Relaxed surfaces of Gd2MoO6 (C2/c)

Miller indices refer to the conventional cell with roughly a = 16.5 Å, b = 11.2 Å, c = 5.4 Å, beta = 108.3°. A slab's termination, or an adsorbate's site, needn't be the most stable one. Unless it was free, the lattice is the bulk crystal's, which may come from another functional.

A (42-1) slab with H added as an adsorbate (24 Gd, 1 H, 12 Mo and 72 O atoms, net moment 1 μB), relaxed in r2SCAN with the first 54 atoms held:
109
Lattice="10.0482 0 0 -3.1716 15.2499 0 0 0 25.2937" pbc="T T F"
O 6.867 1.989 6.485
O 2.232 6.938 6.834
O 4.801 5.029 7.255
O -1.395 14.014 7.347
O 7.607 4.783 7.477
O 0.03 10.125 7.528
O 5.62 11.562 7.534
O 6.625 7.43 7.718
O 8.4 0.051 7.765
O 1.096 2.585 7.777
O 2.808 9.775 7.866
O 2.207 12.368 7.862
Mo 6.989 1.435 8.074
Mo 6.202 5.668 8.055
Gd -2.205 12.112 8.173
Gd 0.647 14.211 8.239
O 2.789 15.121 8.249
Gd 0.521 0.406 8.332
Gd 3.259 2.937 8.336
Gd -0.355 4.029 8.425
Gd -1.245 8.291 8.38
Gd 5.21 9.612 8.384
Mo 1.471 10.789 8.381
Gd 4.496 13.302 8.447
Mo 2.395 6.825 8.518
O 2.056 5.055 8.787
O 7.475 9.886 8.824
O 5.637 2.47 8.902
O 4.062 7.47 8.889
O 2.852 0.797 8.978
O 8.409 2.333 9.006
O 0.928 7.773 9.055
O -0.072 12.331 9.158
O 6.605 13.449 9.319
O 8.605 6.197 9.531
O 5.87 5.378 9.803
O 4.162 11.19 9.936
O 1.411 10.416 10.152
O 3.295 3.079 10.441
O 0.311 0.59 10.58
O -0.075 4.17 10.595
O 5.897 9.062 10.613
O -1.127 8.712 10.657
O 1.437 14.359 10.67
O 4.157 13.947 10.794
O 2.552 6.743 10.947
O -2.093 11.46 10.942
Mo 7.513 9.742 11.1
O 6.959 1.288 11.154
Gd 5.482 3.251 11.207
Gd 2.587 0.895 11.255
Mo 8.566 5.719 11.265
Gd 4.734 6.932 11.302
Gd 0.222 12.293 11.36
Gd 1.222 8.457 11.418
Gd 9.161 2.186 11.515
Gd 2.005 4.576 11.532
Gd 6.739 13.75 11.488
Mo 2.912 14.989 11.52
O 7.689 4.176 11.628
Mo 3.977 10.957 11.727
O 3.471 9.206 11.937
O -1.126 13.995 11.873
O 7.313 6.769 12.001
O 4.673 1.346 12.216
O 4.269 4.863 12.244
O -0.017 6.327 12.151
O 5.578 11.761 12.211
O 2.509 11.998 12.199
O 1.299 2.382 12.37
O -0.027 10.311 12.642
O 7.281 9.522 12.878
O 8.777 0.128 12.969
O 2.844 14.556 13.27
O 4.885 7.206 13.503
H -0.523 3.958 13.62
O 1.424 8.39 13.637
O 0.46 12.929 13.77
O 9.109 3.133 13.915
O 6.284 3.202 13.873
O 1.699 4.661 13.854
O -2.646 13.293 13.93
O 2.623 0.424 14.032
O 4.01 10.858 14.052
Gd 6.953 7.557 14.331
Mo -0.972 13.904 14.296
Gd 4.953 1.406 14.361
Mo -0.079 9.938 14.408
Gd 6.248 11.153 14.372
Gd 2.658 12.444 14.391
Gd 1.411 2.444 14.487
Gd 3.97 5.104 14.471
O 8.589 5.597 14.536
Gd 3.599 8.65 14.507
Gd 0.737 6.548 14.569
Mo 5.31 15.093 14.72
Mo 7.416 4.217 14.926
O -1.408 10.955 14.94
O 3.543 2.896 15.025
O -0.827 8.353 14.953
O 4.87 13.358 15.08
O 5.828 9.17 15.241
O 1.366 10.591 15.246
O 7.088 0.76 15.276
O 6.147 5.483 15.332
O 2.769 6.746 15.417
O 9.905 0.525 15.477
O -0.824 13.806 15.983
O 7.749 3.476 16.405

A (42-1) slab (24 Gd, 12 Mo and 72 O atoms), relaxed in HSE06+D4 with the first 54 atoms held:
108
Lattice="10.0482 0 0 -3.1716 15.2499 0 0 0 25.2937" pbc="T T F"
O 6.867 1.989 6.485
O 2.232 6.938 6.834
O 4.801 5.029 7.255
O -1.395 14.014 7.347
O 7.607 4.783 7.477
O 0.03 10.125 7.528
O 5.62 11.562 7.534
O 6.625 7.43 7.718
O 8.4 0.051 7.765
O 1.096 2.585 7.777
O 2.808 9.775 7.866
O 2.207 12.368 7.862
Mo 6.989 1.435 8.074
Mo 6.202 5.668 8.055
Gd -2.205 12.112 8.173
Gd 0.647 14.211 8.239
O 2.789 15.121 8.249
Gd 0.521 0.406 8.332
Gd 3.259 2.937 8.336
Gd -0.355 4.029 8.425
Gd -1.245 8.291 8.38
Gd 5.21 9.612 8.384
Mo 1.471 10.789 8.381
Gd 4.496 13.302 8.447
Mo 2.395 6.825 8.518
O 2.056 5.055 8.787
O 7.475 9.886 8.824
O 5.637 2.47 8.902
O 4.062 7.47 8.889
O 2.852 0.797 8.978
O 8.409 2.333 9.006
O 0.928 7.773 9.055
O -0.072 12.331 9.158
O 6.605 13.449 9.319
O 8.605 6.197 9.531
O 5.87 5.378 9.803
O 4.162 11.19 9.936
O 1.411 10.416 10.152
O 3.295 3.079 10.441
O 0.311 0.59 10.58
O -0.075 4.17 10.595
O 5.897 9.062 10.613
O -1.127 8.712 10.657
O 1.437 14.359 10.67
O 4.157 13.947 10.794
O 2.552 6.743 10.947
O -2.093 11.46 10.942
Mo 7.513 9.742 11.1
O 6.959 1.288 11.154
Gd 5.482 3.251 11.207
Gd 2.587 0.895 11.255
Mo 8.566 5.719 11.265
Gd 4.734 6.932 11.302
Gd 0.222 12.293 11.36
Gd 1.203 8.431 11.41
Gd 2.013 4.574 11.51
Gd 6.741 13.795 11.477
Mo 2.91 15.005 11.495
Gd 9.168 2.224 11.566
O 7.695 4.198 11.625
Mo 3.962 10.975 11.675
O 3.52 9.273 11.825
O -1.126 13.98 11.836
O 7.33 6.767 11.983
O -0.024 6.359 12.101
O 2.561 11.995 12.105
O 4.678 1.297 12.17
O 4.289 4.884 12.195
O 5.568 11.646 12.155
O 1.303 2.402 12.322
O 0.018 10.307 12.622
O 7.314 9.526 12.83
O 8.781 0.09 12.988
O 2.872 14.521 13.206
O 4.873 7.271 13.452
O 1.491 8.397 13.604
O 6.262 3.129 13.746
O 0.502 12.97 13.698
O 1.749 4.681 13.779
O 9.014 3.016 13.859
O 3.998 10.831 13.925
O -2.615 13.229 13.867
O 2.509 0.418 13.958
Mo -0.972 13.903 14.213
Gd 4.961 1.454 14.326
Gd 6.975 7.411 14.319
Gd 1.351 2.559 14.411
Gd 4.072 5.077 14.426
Mo -0.042 9.921 14.375
Gd 6.256 11.102 14.37
Gd 2.663 12.425 14.361
O 8.681 5.594 14.502
Gd 0.776 6.513 14.507
Gd 3.63 8.611 14.577
Mo 7.664 4.037 14.666
Mo 5.243 15.04 14.711
O -0.773 8.349 14.884
O -1.372 10.916 14.884
O 3.51 2.895 14.961
O 6.251 5.406 14.962
O 4.832 13.286 15.022
O 5.845 9.158 15.214
O 1.382 10.598 15.215
O 7.011 0.664 15.275
O 2.816 6.714 15.396
O 9.785 0.402 15.539
O -0.806 13.795 15.882
O 7.778 3.492 16.242

A (42-1) slab with H added as an adsorbate (24 Gd, 1 H, 12 Mo and 72 O atoms, net moment 1 μB), relaxed in HSE06+D4 with the first 54 atoms held:
109
Lattice="10.0482 0 0 -3.1716 15.2499 0 0 0 25.2937" pbc="T T F"
O 6.867 1.989 6.485
O 2.232 6.938 6.834
O 4.801 5.029 7.255
O -1.395 14.014 7.347
O 7.607 4.783 7.477
O 0.03 10.125 7.528
O 5.62 11.562 7.534
O 6.625 7.43 7.718
O 8.4 0.051 7.765
O 1.096 2.585 7.777
O 2.808 9.775 7.866
O 2.207 12.368 7.862
Mo 6.989 1.435 8.074
Mo 6.202 5.668 8.055
Gd -2.205 12.112 8.173
Gd 0.647 14.211 8.239
O 2.789 15.121 8.249
Gd 0.521 0.406 8.332
Gd 3.259 2.937 8.336
Gd -0.355 4.029 8.425
Gd -1.245 8.291 8.38
Gd 5.21 9.612 8.384
Mo 1.471 10.789 8.381
Gd 4.496 13.302 8.447
Mo 2.395 6.825 8.518
O 2.056 5.055 8.787
O 7.475 9.886 8.824
O 5.637 2.47 8.902
O 4.062 7.47 8.889
O 2.852 0.797 8.978
O 8.409 2.333 9.006
O 0.928 7.773 9.055
O -0.072 12.331 9.158
O 6.605 13.449 9.319
O 8.605 6.197 9.531
O 5.87 5.378 9.803
O 4.162 11.19 9.936
O 1.411 10.416 10.152
O 3.295 3.079 10.441
O 0.311 0.59 10.58
O -0.075 4.17 10.595
O 5.897 9.062 10.613
O -1.127 8.712 10.657
O 1.437 14.359 10.67
O 4.157 13.947 10.794
O 2.552 6.743 10.947
O -2.093 11.46 10.942
Mo 7.513 9.742 11.1
O 6.959 1.288 11.154
Gd 5.482 3.251 11.207
Gd 2.587 0.895 11.255
Mo 8.566 5.719 11.265
Gd 4.734 6.932 11.302
Gd 0.222 12.293 11.36
Gd 1.253 8.461 11.411
Gd 9.165 2.207 11.533
Gd 2.009 4.577 11.505
Gd 6.736 13.765 11.476
Mo 2.915 14.995 11.487
O 7.688 4.201 11.621
Mo 3.982 10.98 11.72
O -1.125 13.99 11.856
O 7.329 6.763 11.989
O 3.462 9.227 11.972
O -0.021 6.336 12.122
O 4.674 1.323 12.17
O 4.291 4.866 12.179
O 5.596 11.756 12.194
O 2.489 11.989 12.196
O 1.291 2.421 12.341
O 0.011 10.272 12.645
O 7.31 9.527 12.835
O 8.782 0.123 12.962
O 2.853 14.562 13.216
O 4.825 7.181 13.486
O 1.47 8.298 13.638
O 0.463 12.967 13.742
O 6.136 3.229 13.818
O 1.805 4.719 13.824
O 2.546 0.449 13.949
O 8.937 3.038 13.869
O -2.616 13.267 13.903
O 4.034 10.891 14.043
Mo -0.976 13.935 14.234
Gd 4.929 1.406 14.316
Gd 6.939 7.443 14.327
Gd 6.269 11.146 14.333
Gd 2.652 12.47 14.339
Gd 1.349 2.53 14.427
Gd 4.192 4.957 14.362
Gd 0.655 6.466 14.447
Gd 3.629 8.735 14.392
Mo -0.065 9.907 14.393
O 8.639 5.605 14.488
Mo 7.623 4.045 14.705
Mo 5.267 15.133 14.695
O -0.808 8.334 14.905
O -1.369 10.922 14.917
O 3.495 2.869 14.987
O 4.853 13.409 15.046
O 6.251 5.449 15.086
O 7.033 0.776 15.232
O 5.816 9.155 15.161
O 1.388 10.549 15.198
O 9.834 0.538 15.479
O 2.807 6.744 15.639
O -0.813 13.868 15.908
O 7.787 3.512 16.28
H 2.931 6.706 16.588

A (42-1) slab with CO added as an adsorbate (1 C, 24 Gd, 12 Mo and 73 O atoms), relaxed in r2SCAN with the first 54 atoms held:
110
Lattice="10.0482 0 0 -3.1716 15.2499 0 0 0 25.2937" pbc="T T F"
O 6.867 1.989 6.485
O 2.232 6.938 6.834
O 4.801 5.029 7.255
O -1.395 14.014 7.347
O 7.607 4.783 7.477
O 0.03 10.125 7.528
O 5.62 11.562 7.534
O 6.625 7.43 7.718
O 8.4 0.051 7.765
O 1.096 2.585 7.777
O 2.808 9.775 7.866
O 2.207 12.368 7.862
Mo 6.989 1.435 8.074
Mo 6.202 5.668 8.055
Gd -2.205 12.112 8.173
Gd 0.647 14.211 8.239
O 2.789 15.121 8.249
Gd 0.521 0.406 8.332
Gd 3.259 2.937 8.336
Gd -0.355 4.029 8.425
Gd -1.245 8.291 8.38
Gd 5.21 9.612 8.384
Mo 1.471 10.789 8.381
Gd 4.496 13.302 8.447
Mo 2.395 6.825 8.518
O 2.056 5.055 8.787
O 7.475 9.886 8.824
O 5.637 2.47 8.902
O 4.062 7.47 8.889
O 2.852 0.797 8.978
O 8.409 2.333 9.006
O 0.928 7.773 9.055
O -0.072 12.331 9.158
O 6.605 13.449 9.319
O 8.605 6.197 9.531
O 5.87 5.378 9.803
O 4.162 11.19 9.936
O 1.411 10.416 10.152
O 3.295 3.079 10.441
O 0.311 0.59 10.58
O -0.075 4.17 10.595
O 5.897 9.062 10.613
O -1.127 8.712 10.657
O 1.437 14.359 10.67
O 4.157 13.947 10.794
O 2.552 6.743 10.947
O -2.093 11.46 10.942
Mo 7.513 9.742 11.1
O 6.959 1.288 11.154
Gd 5.482 3.251 11.207
Gd 2.587 0.895 11.255
Mo 8.566 5.719 11.265
Gd 4.734 6.932 11.302
Gd 0.222 12.293 11.36
Gd 1.203 8.431 11.429
Gd 2.009 4.577 11.535
Gd 6.738 13.788 11.489
Mo 2.907 15.003 11.525
Gd 9.163 2.221 11.584
O 7.686 4.184 11.636
Mo 3.957 10.985 11.693
O -1.128 13.98 11.848
O 3.516 9.265 11.857
O 7.316 6.774 11.997
O -0.013 6.361 12.12
O 2.55 12.011 12.125
O 4.672 1.303 12.194
O 4.285 4.881 12.212
O 5.574 11.668 12.181
O 1.302 2.393 12.35
O 0.011 10.307 12.638
O 7.309 9.532 12.855
O 8.778 0.097 12.991
O 2.87 14.529 13.26
O 4.866 7.271 13.472
O 1.49 8.389 13.63
O 0.496 12.946 13.733
O 6.238 3.137 13.783
O 1.745 4.674 13.814
O 9.007 3.002 13.89
O -2.63 13.252 13.904
O 2.543 0.418 13.998
O 3.998 10.843 13.976
Gd 6.974 7.419 14.344
Mo -0.966 13.899 14.267
Gd 4.955 1.442 14.364
Mo -0.049 9.928 14.408
Gd 6.259 11.11 14.405
Gd 2.671 12.45 14.432
Gd 1.338 2.535 14.455
Gd 4.073 5.068 14.459
O 8.684 5.599 14.543
Gd 0.776 6.51 14.551
Gd 3.626 8.616 14.608
Mo 7.656 4.036 14.717
Mo 5.277 15.06 14.74
O -0.789 8.35 14.927
O -1.382 10.946 14.931
O 3.503 2.885 15.016
O 6.243 5.418 15.026
O 4.87 13.299 15.078
O 7.036 0.685 15.322
O 5.85 9.159 15.256
O 1.391 10.582 15.266
O 2.819 6.712 15.442
O 9.85 0.455 15.538
O -0.793 13.79 15.956
O 7.777 3.482 16.307
C 1.814 13.098 17.027
O 1.473 13.172 18.092

A (42-1) slab with CO added as an adsorbate (1 C, 24 Gd, 12 Mo and 73 O atoms, net moment 0.2 μB), relaxed in r2SCAN with the first 54 atoms held:
110
Lattice="10.0482 0 0 -3.1716 15.2499 0 0 0 25.2937" pbc="T T F"
O 6.867 1.989 6.485
O 2.232 6.938 6.834
O 4.801 5.029 7.255
O -1.395 14.014 7.347
O 7.607 4.783 7.477
O 0.03 10.125 7.528
O 5.62 11.562 7.534
O 6.625 7.43 7.718
O 8.4 0.051 7.765
O 1.096 2.585 7.777
O 2.808 9.775 7.866
O 2.207 12.368 7.862
Mo 6.989 1.435 8.074
Mo 6.202 5.668 8.055
Gd -2.205 12.112 8.173
Gd 0.647 14.211 8.239
O 2.789 15.121 8.249
Gd 0.521 0.406 8.332
Gd 3.259 2.937 8.336
Gd -0.355 4.029 8.425
Gd -1.245 8.291 8.38
Gd 5.21 9.612 8.384
Mo 1.471 10.789 8.381
Gd 4.496 13.302 8.447
Mo 2.395 6.825 8.518
O 2.056 5.055 8.787
O 7.475 9.886 8.824
O 5.637 2.47 8.902
O 4.062 7.47 8.889
O 2.852 0.797 8.978
O 8.409 2.333 9.006
O 0.928 7.773 9.055
O -0.072 12.331 9.158
O 6.605 13.449 9.319
O 8.605 6.197 9.531
O 5.87 5.378 9.803
O 4.162 11.19 9.936
O 1.411 10.416 10.152
O 3.295 3.079 10.441
O 0.311 0.59 10.58
O -0.075 4.17 10.595
O 5.897 9.062 10.613
O -1.127 8.712 10.657
O 1.437 14.359 10.67
O 4.157 13.947 10.794
O 2.552 6.743 10.947
O -2.093 11.46 10.942
Mo 7.513 9.742 11.1
O 6.959 1.288 11.154
Gd 5.482 3.251 11.207
Gd 2.587 0.895 11.255
Mo 8.566 5.719 11.265
Gd 4.734 6.932 11.302
Gd 0.222 12.293 11.36
Gd 1.196 8.463 11.408
Gd 9.171 2.182 11.472
Gd 1.999 4.578 11.509
Gd 6.752 13.709 11.479
Mo 2.917 14.983 11.522
O 7.685 4.169 11.726
Mo 3.994 10.935 11.731
O 7.29 6.785 11.95
O -1.119 14.007 11.905
O 3.487 9.17 11.994
O 4.241 4.848 12.232
O -0.053 6.327 12.199
O 5.55 11.807 12.24
O 2.509 11.974 12.212
O 4.667 1.41 12.259
O 1.292 2.387 12.357
O -0.012 10.309 12.677
O 8.795 0.108 12.94
O 7.256 9.577 12.97
O 2.815 14.576 13.29
O 4.939 7.084 13.594
O 1.422 8.349 13.64
O 1.728 4.66 13.847
O 0.448 12.914 13.789
O 9.075 2.915 13.948
O 2.624 0.439 14.032
O -2.639 13.268 13.961
O 6.084 3.496 14.1
O 4.027 10.853 14.111
Gd 7.014 7.722 14.199
Mo -0.974 13.904 14.298
Gd 4.877 1.411 14.382
Gd 3.906 5.053 14.436
Mo -0.066 9.921 14.434
Gd 6.265 11.131 14.369
Gd 2.661 12.44 14.379
Gd 1.384 2.436 14.464
Gd 3.614 8.628 14.487
O 8.205 5.595 14.59
Gd 0.725 6.538 14.562
Mo 7.759 3.855 14.721
Mo 5.274 15.188 14.687
O -0.806 8.311 14.984
O -1.38 10.925 15.01
O 3.479 2.888 15.099
O 4.784 13.505 15.121
O 7.095 1 15.151
O 5.811 9.145 15.272
O 1.388 10.561 15.256
O 2.729 6.722 15.415
O 9.888 0.552 15.468
O -0.814 13.838 15.987
O 7.809 3.571 16.399
O 5.596 5.582 16.485
C 5.893 5.295 17.58
O 6.165 5.041 18.669
